Relaxed surfaces of Cu2CdGeSe2S2 (C2)

Miller indices refer to the conventional cell with roughly a = 12.2 Å, b = 5.7 Å, c = 5.7 Å, beta = 116.8°. A slab's termination, or an adsorbate's site, needn't be the most stable one. Unless it was free, the lattice is the bulk crystal's, which may come from another functional.

A (51-2) slab (6 Cd, 12 Cu, 6 Ge, 12 S and 12 Se atoms), relaxed in r2SCAN+rVV10 with the first 18 atoms held:
48
Lattice="6.6936 0 0 2.2783 12.3296 0 0 0 26.4835" pbc="T T F"
Cu 0.294 1.149 11.125
S 7.029 9.386 11.274
Cd 5.856 11.635 11.511
Cu 2.461 9.821 11.911
Se 3.63 7.695 12.003
Se 7.123 5.865 12.167
Ge 5.935 7.89 12.571
S 3.524 3.778 12.722
Cu 2.641 5.811 13.167
S 0.404 1.718 13.317
Cd 5.925 3.968 13.553
Se 3.699 0.028 14.045
Cu 2.53 2.154 13.953
Se 2.776 10.527 14.21
Ge 6.004 0.223 14.613
S 5.871 8.44 14.764
Cu 4.988 10.474 15.209
S 2.751 6.381 15.359
S 4.593 12.03 7.117
Se 7.956 10.414 7.684
Se 4.721 8.627 8.101
Cu 6.513 12.132 8.29
Cd 1.456 1.481 8.398
S 7.694 6.718 8.392
Ge 3.47 10.556 8.47
Cu 6.94 8.685 9.073
S 4.602 4.755 9.193
Cd 3.216 6.923 9.428
Cu 6.648 5.418 9.806
Se 4.779 1.21 10.081
Se 1.221 3.254 10.089
Ge 3.618 3.314 10.518
S 3.455 11.417 10.633
Cd 8.277 8.659 15.748
Se 6.073 4.826 16.07
Cu 4.788 6.996 16.157
Se 2.796 2.896 16.272
Cu 5.12 2.805 16.589
S 5.898 0.76 16.838
Ge 1.675 4.985 16.779
Cd 1.705 0.758 17.143
S 5.03 10.922 17.426
Cu 7.215 11.205 17.573
Se 8.359 9.344 18.315
Se 4.952 7.41 18.467
Cu 7.261 7.27 18.595
S 1.851 5.525 18.852
Ge 4.1 9.565 19.187

A (51-2) slab (6 Cd, 12 Cu, 6 Ge, 12 S and 12 Se atoms), relaxed in r2SCAN+rVV10 with the first 18 atoms held:
48
Lattice="6.6936 0 0 2.2783 12.3296 0 0 0 26.4835" pbc="T T F"
Cu 0.294 1.149 11.125
S 7.029 9.386 11.274
Cd 5.856 11.635 11.511
Cu 2.461 9.821 11.911
Se 3.63 7.695 12.003
Se 7.123 5.865 12.167
Ge 5.935 7.89 12.571
S 3.524 3.778 12.722
Cu 2.641 5.811 13.167
S 0.404 1.718 13.317
Cd 5.925 3.968 13.553
Se 3.699 0.028 14.045
Cu 2.53 2.154 13.953
Se 2.776 10.527 14.21
Ge 6.004 0.223 14.613
S 5.871 8.44 14.764
Cu 4.988 10.474 15.209
S 2.751 6.381 15.359
S 4.589 12.046 7.097
Se 7.95 10.464 7.657
Se 4.708 8.649 8.078
Cu 6.495 12.165 8.28
Cd 1.466 1.495 8.384
S 7.686 6.763 8.507
Ge 3.46 10.572 8.451
Cu 6.929 8.768 9.055
S 4.585 4.727 9.182
Cd 3.256 6.923 9.428
Cu 6.609 5.402 9.824
Se 4.773 1.209 10.088
Se 1.214 3.243 10.093
Ge 3.602 3.302 10.523
S 3.454 11.418 10.624
Cd 8.277 8.66 15.757
Se 6.073 4.824 16.067
Cu 4.793 6.989 16.146
Se 2.795 2.894 16.27
Cu 5.118 2.805 16.588
S 5.898 0.761 16.837
Ge 1.674 4.982 16.78
Cd 1.704 0.757 17.146
S 5.037 10.924 17.424
Cu 7.221 11.203 17.576
Se 8.37 9.348 18.321
Se 4.952 7.397 18.461
Cu 7.265 7.276 18.594
S 1.843 5.521 18.851
Ge 4.115 9.553 19.181

A (42-1) slab (6 Cd, 12 Cu, 6 Ge, 12 S and 12 Se atoms), relaxed in r2SCAN+rVV10 with the first 18 atoms held:
48
Lattice="6.6936 0 0 -2.4837 12.3056 0 0 0 26.3584" pbc="T T F"
Cu 0.046 10.42 10.984
Se 0.429 2.222 11.282
Cd 3.441 12.192 11.54
Cu 2.641 1.678 12.122
Se 3.63 3.891 12.051
S 0.335 5.72 12.261
Ge -0.758 3.777 12.641
S 3.456 7.802 12.77
Cu 2.461 5.781 13.03
Se 0.361 9.889 13.329
Cd -0.837 7.553 13.586
Se 3.562 11.557 14.097
Cu 2.573 9.344 14.169
S 2.751 1.081 14.307
Ge -0.827 11.444 14.687
S 5.871 3.163 14.816
Cu 4.876 1.141 15.076
Se 2.776 5.249 15.375
Se 2.23 11.859 7.04
Se 1.295 1.099 7.721
S 4.656 2.886 8.267
Cd 1.302 10.02 8.374
Ge 3.503 1.051 8.537
S 1.023 4.844 8.456
Cu 4.155 11.645 8.455
Cu 0.143 2.867 8.909
Se 4.692 6.884 9.152
Cd 3.256 4.645 9.458
Cu 0.073 6.021 10.027
Se 1.17 8.318 10.155
S -2.082 10.367 10.189
Ge 3.565 8.348 10.58
S 3.517 0.149 10.676
Cd 1.587 2.892 15.793
Se -0.676 6.864 16.135
Cu 4.927 4.625 16.278
S 2.688 8.7 16.362
Cu 4.88 8.827 16.613
Ge 1.621 6.718 16.865
S -0.915 10.848 16.891
Cd 1.595 10.745 17.179
Se 5.104 0.725 17.465
Cu 0.729 0.461 17.665
Se 1.738 2.389 18.396
S 5.023 4.209 18.451
Cu 0.499 4.418 18.654
S 1.742 6.209 18.942
Ge 4.18 2.269 19.279

A (132) slab (8 Cd, 16 Cu, 8 Ge, 16 S and 16 Se atoms), relaxed in r2SCAN+rVV10 with the first 24 atoms held:
64
Lattice="10.311 0 0 -3.9228 11.4326 0 0 0 25.4773" pbc="T T F"
Se 5.265 8.128 10.641
Cd 2.592 11.423 10.683
S 1.681 9.053 10.897
Cu 2.752 1.176 11.138
S -1.844 10.45 11.084
Ge -0.73 2.503 11.479
Se 8.935 0.221 11.705
Cu 6.051 3.726 11.684
Se 4.951 1.597 12.071
Cd 2.278 4.891 12.113
S 1.367 2.522 12.327
S 8.153 3.919 12.514
Cu -1.485 6.077 12.568
Ge 5.344 7.404 12.909
Se 4.699 5.122 13.135
Cu 1.814 8.627 13.114
Se 0.714 6.498 13.501
Cd -1.959 9.792 13.542
S 7.441 7.423 13.757
S 3.916 8.82 13.943
Cu 4.589 10.978 13.998
Ge 5.03 0.872 14.339
Cu 1.5 2.096 14.544
Se 0.462 10.023 14.564
Se 3.181 8.165 7.026
Se -0.541 9.625 7.714
Ge 4.053 10.024 7.895
S 6.258 10.211 7.935
Cu 4.607 0.112 8.149
S 6.753 0.501 8.126
Ge 3.844 4.284 8.145
Cd 0.869 0.975 8.587
Se 3.241 1.912 8.829
Cu 7.39 2.487 8.841
Se -0.645 3.116 9.161
S 5.91 4.018 9.405
Cu 3.117 7.939 9.395
Cu 0.517 5.16 9.505
S 2.63 5.637 9.679
Cd 6.825 6.249 9.79
Ge -0.401 9.094 9.93
Cu 6.384 10.266 10.228
Se -1.022 6.766 10.261
Cd 7.802 3.467 15.025
Se -3.531 11.337 14.954
S 7.141 0.957 15.137
S 3.712 2.477 15.291
Cu 4.515 4.668 15.539
Se 0.114 3.597 15.804
Ge 0.856 5.932 15.835
Cu 7.591 6.923 16.045
Cd 3.621 8.231 16.519
Se 6.547 4.857 16.718
S 2.888 5.792 16.68
Cu -0.127 9.292 16.844
Cd 2.327 1.397 17.025
S -0.65 7.105 16.963
Cu 3.356 11.323 17.103
Ge 6.67 10.406 17.225
Cu -0.4 2.148 17.436
Se 6.095 8.183 17.472
Se 1.994 9.697 17.913
S -1.573 10.641 18.085
S 9.162 0.345 18.299

A (132) slab (8 Cd, 16 Cu, 8 Ge, 16 S and 16 Se atoms), relaxed in r2SCAN+rVV10 with the first 24 atoms held:
64
Lattice="10.311 0 0 -3.9228 11.4326 0 0 0 25.4773" pbc="T T F"
Se 5.265 8.128 10.641
Cd 2.592 11.423 10.683
S 1.681 9.053 10.897
Cu 2.752 1.176 11.138
S -1.844 10.45 11.084
Ge -0.73 2.503 11.479
Se 8.935 0.221 11.705
Cu 6.051 3.726 11.684
Se 4.951 1.597 12.071
Cd 2.278 4.891 12.113
S 1.367 2.522 12.327
S 8.153 3.919 12.514
Cu -1.485 6.077 12.568
Ge 5.344 7.404 12.909
Se 4.699 5.122 13.135
Cu 1.814 8.627 13.114
Se 0.714 6.498 13.501
Cd -1.959 9.792 13.542
S 7.441 7.423 13.757
S 3.916 8.82 13.943
Cu 4.589 10.978 13.998
Ge 5.03 0.872 14.339
Cu 1.5 2.096 14.544
Se 0.462 10.023 14.564
Se 3.175 8.168 7.03
Se -0.543 9.616 7.714
Ge 4.053 10.027 7.891
S 6.258 10.213 7.936
Cu 4.604 0.103 8.147
S 6.751 0.501 8.125
Ge 3.847 4.277 8.15
Cd 0.866 0.978 8.587
Se 3.243 1.906 8.831
Cu 7.392 2.486 8.84
Se -0.644 3.117 9.159
S 5.911 4.017 9.409
Cu 3.119 7.937 9.399
Cu 0.519 5.16 9.505
S 2.632 5.633 9.678
Cd 6.825 6.25 9.789
Ge -0.4 9.094 9.93
Cu 6.384 10.266 10.229
Se -1.021 6.765 10.261
Cd 7.79 3.486 15.029
Se -3.529 11.337 14.957
S 7.145 0.967 15.125
S 3.7 2.468 15.29
Cu 4.452 4.677 15.531
Se 0.104 3.614 15.788
Ge 0.831 5.955 15.838
Cu 7.545 6.873 16.021
Cd 3.617 8.265 16.532
Se 6.487 4.839 16.71
S 2.862 5.825 16.684
S -0.685 7.147 16.913
Cu -0.081 9.324 16.858
Cd 2.317 1.412 17.046
Cu 3.42 11.386 17.11
Ge 6.693 10.403 17.232
Cu -0.374 2.165 17.429
Se 6.099 8.183 17.464
Se 2.023 9.777 17.907
S -1.553 10.644 18.088
S 9.214 0.367 18.318

A (51-3) slab (7 Cd, 14 Cu, 7 Ge, 14 S and 14 Se atoms), relaxed in r2SCAN+rVV10 with the first 20 atoms held:
56
Lattice="6.6936 0 0 -2.762 14.9962 0 0 0 25.9931" pbc="T T F"
Se 1.132 4.054 10.864
S -2.682 14.988 10.869
S 3.238 11.285 11.028
Se 1.986 7.632 11.176
Cu 4.121 13.078 12.087
Cd 1.253 1.8 12.227
Ge 3.174 9.39 12.259
Cu 2.301 5.549 12.379
S 4.427 4.797 12.548
Se -1.215 8.86 12.543
S 3.653 1.094 12.707
Se -0.361 12.437 12.855
Cu 4.536 2.887 13.766
Cd -1.094 6.605 13.906
Ge 0.827 14.195 13.938
Cu -0.046 10.354 14.058
S 2.08 9.602 14.227
Se 3.132 13.665 14.222
S 1.306 5.9 14.386
Se 0.055 2.246 14.534
S 2.057 5.349 7.275
Se 2.863 9.49 7.522
Ge 0.568 8.856 7.624
S 1.136 1.611 7.703
Se 3.954 13.198 7.692
Cd 5.423 0.901 8.022
Cu 0.357 6.383 8.056
Cu 1.87 3.558 8.58
Cd 3.103 7.115 8.681
Cu 4.019 11.096 8.889
Ge -1.476 14.718 8.909
S -0.516 10.247 9.123
Se 0.797 14.146 9.123
Se 4.183 2.87 9.434
S 5.446 6.52 9.511
Cu -0.201 8.392 10.383
Cd 0.827 11.862 10.524
Ge 5.499 4.51 10.577
Cu 4.603 0.738 10.681
Cu 2.09 7.726 15.531
Ge 1.237 4.006 15.651
Cd 3.01 11.504 15.695
Cu 0.304 0.185 15.898
S -1.294 10.698 15.887
S -0.257 14.311 15.936
Se 3.536 3.371 15.955
Se 4.376 7.146 16.208
Cu 0.199 12.194 16.611
Cu 5.045 5.009 16.778
Cd 4.148 0.985 16.949
Ge -1.327 9.043 17.517
S 0.277 4.32 17.631
Se 1.153 8.65 17.565
Cu -0.092 2.201 17.822
Se 1.717 10.989 17.92
S 6.167 0.13 18.008

A (51-2) slab (6 Cd, 12 Cu, 6 Ge, 12 S and 12 Se atoms), relaxed in r2SCAN+rVV10 with the first 18 atoms held:
48
Lattice="6.6936 0 0 2.2783 12.3296 0 0 0 26.4829" pbc="T T F"
Ge 5.52 1.57 11.124
S 5.387 9.787 11.274
Cu 4.504 11.821 11.719
S 2.267 7.728 11.869
Cd 7.788 9.977 12.106
Cu 4.393 8.163 12.506
Se 5.562 6.037 12.598
Se 2.361 4.207 12.762
Ge 1.173 6.232 13.166
S 5.456 2.12 13.317
Cu 4.573 4.154 13.762
S 2.335 0.061 13.912
Cd 1.163 2.31 14.148
Cu 4.461 0.496 14.548
Se 7.909 10.7 14.64
Se 4.707 8.87 14.804
Ge 3.52 10.895 15.208
S 7.803 6.782 15.359
S 0.636 0.343 6.881
S 6.609 10.673 7.839
Cd 2.701 0.176 8.16
Cu 6.916 1.843 8.302
Cu 2.103 11.138 8.344
Se 3.232 8.995 8.352
Se 6.678 7.186 8.63
S 2.93 5.169 9.103
Ge 5.49 9.178 9.055
Cu 2.217 7.215 9.594
S 6.589 3.181 9.944
Cd 5.21 5.474 9.955
Cu 2.119 3.606 10.413
Se 3.212 1.411 10.504
Se 2.296 11.854 10.733
Cu 6.905 8.835 15.88
S 4.758 4.705 15.959
Cd 3.495 6.871 16.134
Se 1.407 3.165 16.649
Se 4.763 1.301 16.859
Cu 6.774 5.259 16.927
Cu 0.394 1.148 17.165
S 3.507 11.414 17.426
Cd 6.033 11.395 17.484
Ge 3.696 3.469 17.688
S 7.249 9.317 18.13
Cu 2.787 9.378 18.076
Ge 6.135 7.349 18.362
Se 3.817 7.422 18.756
Se 7.447 5.731 19.178

A (021) slab (5 Cd, 10 Cu, 5 Ge, 10 S and 10 Se atoms), relaxed in r2SCAN+rVV10 with the first 15 atoms held:
40
Lattice="6.6936 0 0 -0.4837 10.2997 0 0 0 26.336" pbc="T T F"
S 2.011 2.175 10.948
Cu -0.114 2.749 11.463
Se 0.648 8.976 11.812
Ge 5.037 9.514 12.079
Se 6.265 4.936 12.464
Cu 4.052 5.934 12.541
S 5.585 1.316 12.912
Cd 3.184 2.116 13.209
S 3.943 8.033 13.393
Cu 1.817 8.607 13.908
Se 3.063 4.533 14.257
Ge 0.758 5.071 14.524
Se 1.986 0.493 14.909
Cu 6.468 1.491 14.986
S 0.823 7.174 15.356
Se 2.036 3.695 7.482
S 1.444 0.035 7.783
Ge 1.458 8.139 7.95
Cu 0.243 4.899 8.27
S 6.198 6.943 8.413
Cd 6.092 0.849 8.868
Se 5.424 3.293 9.325
Cu 4.239 7.256 9.419
Ge 3.042 3.667 9.527
Cu 2.03 0.065 9.985
Se 3.872 9.523 10.007
S 3.086 5.743 10.527
Cd 0.66 6.533 10.709
Cd 4.995 7.766 15.73
S 6.326 3.58 15.802
Cu 4.195 4.245 16.4
Se 5.296 0.051 16.511
Ge 3.033 0.667 17.056
Cu 1.055 7.599 17.56
Cd 1.132 4.066 17.803
Se 4.387 6.203 17.759
S 3.228 2.741 17.89
Cu -0.223 9.886 17.94
S 1.772 9.467 18.546
Se -0.157 6.05 18.902

A (221) slab (5 Cd, 10 Cu, 5 Ge, 10 S and 10 Se atoms), relaxed in r2SCAN+rVV10 with the first 15 atoms held:
40
Lattice="6.6344 0 0 2.2682 12.3471 0 0 0 24.4929" pbc="T T F"
Cu 6.301 10.075 10.4
S 7.477 8.145 10.453
Cd 3.044 12.119 10.839
S 4.166 9.85 11.13
Cu 4.138 1.834 11.305
Se 7.193 11.918 11.7
Ge 0.706 3.66 11.946
Se 1.931 1.646 12.291
S 5.159 3.461 12.51
Cu 3.983 5.392 12.457
Cd 7.36 7.435 12.897
S 1.848 5.166 13.188
Cu 4.088 9.497 13.363
Se 4.875 7.234 13.757
Ge 7.291 11.323 14.004
Ge 3.082 0.499 7.406
Se 3.244 8.887 7.554
Cu 1.991 10.782 7.919
Se 6.313 10.724 8.074
S 0.828 0.315 8.329
Cu 6.315 2.069 8.849
S 4.136 1.947 9.046
Cd 3.169 4.153 9.317
Se 7.215 4.151 9.554
Ge 3.026 8.4 9.778
Cu 6.475 6.335 9.861
Se 4.182 6.318 10.217
Se 1.869 9.27 14.433
S 5.016 11.319 14.446
Cu 1.517 0.935 14.614
Cd 4.773 2.635 14.996
S 6.059 0.424 15.297
Cu 1.751 4.678 15.461
Ge 4.912 6.322 16.038
Se 2.453 2.495 16.069
Cd 5.14 9.571 16.055
Cu 8.003 7.792 16.224
Se 6.172 4.395 16.388
S 2.809 6.222 16.744
S 6.046 7.82 17.357

A (22-1) slab (5 Cd, 10 Cu, 5 Ge, 10 S and 10 Se atoms), relaxed in r2SCAN+rVV10 with the first 16 atoms held:
40
Lattice="6.6344 0 0 0.3692 10.4185 0 0 0 27.3969" pbc="T T F"
Cu 2.496 5.73 11.543
Se 4.704 6.624 12
Cd 3.541 2.129 12.067
Se 6.026 2.932 12.436
Cu 4.969 8.956 12.622
S 0.47 9.671 12.892
Ge 5.929 5.117 13.379
S 1.475 5.685 13.567
Cu 0.178 1.233 13.982
Se 2.386 2.127 14.438
Cd 1.592 8.05 14.505
Se 4.077 8.853 14.874
Cu 2.651 4.459 15.06
S 4.786 5.174 15.33
Ge 3.611 0.62 15.817
S 5.792 1.187 16.006
Se 3.658 1.864 7.291
Cd 1.293 2.091 8.12
Ge 3.725 4.221 8.217
S 6.085 4.192 8.475
Cu 4.036 0.684 9.248
Se 6.456 0.591 9.583
Se 1.912 7.472 9.863
Cd 6.407 6.075 10.08
Cu 0.388 3.236 10.322
S 2.628 3.769 10.398
Ge 1.55 9.564 10.911
S 3.733 10.176 11.124
Cu 4.763 7.169 16.479
Se 0.421 7.993 16.866
Cu 0.979 10.271 17.023
Cd 5.68 3.518 17.157
Se 1.582 4.331 17.186
S 2.557 0.598 17.775
Cu 2.924 2.732 18.271
Ge 1.642 6.466 18.325
S 3.754 7.186 18.461
Cu 5.24 5.867 19.388
Se 4.579 3.645 19.504
S 0.547 6.45 20.186
